Relaxed crystal structures

Cu3HfO4 (C2/m), relaxed in r2SCAN+U:
{"group": "C2/m", "cell": {"a": 11.974, "b": 3.107, "c": 5.873, "beta": 108.11}, "sites": [["Hf", "2a", 0, 0, 0], ["Cu", "2d", 0, 0.5, 0.5], ["Cu", "4i", 0.2326, 0, 0.7867], ["O", "4i", 0.0708, 0, 0.7117], ["O", "4i", 0.608, 0, 0.1669]]}

Cu3SnO4 (C2/m), relaxed in r2SCAN+U:
{"group": "C2/m", "cell": {"a": 11.972, "b": 3.061, "c": 5.757, "beta": 107.1}, "sites": [["Sn", "2a", 0, 0, 0], ["Cu", "2d", 0, 0.5, 0.5], ["Cu", "4i", 0.2354, 0, 0.7892], ["O", "4i", 0.0736, 0, 0.7144], ["O", "4i", 0.6057, 0, 0.1776]]}

CuInO2 (P63/mmc), relaxed in r2SCAN+U:
{"group": "P6_3/mmc", "cell": {"a": 3.3, "c": 11.623}, "sites": [["In", "2a", 0, 0, 0], ["Cu", "2c", "1/3", "2/3", 0.25], ["O", "4f", "1/3", "2/3", 0.0913]]}
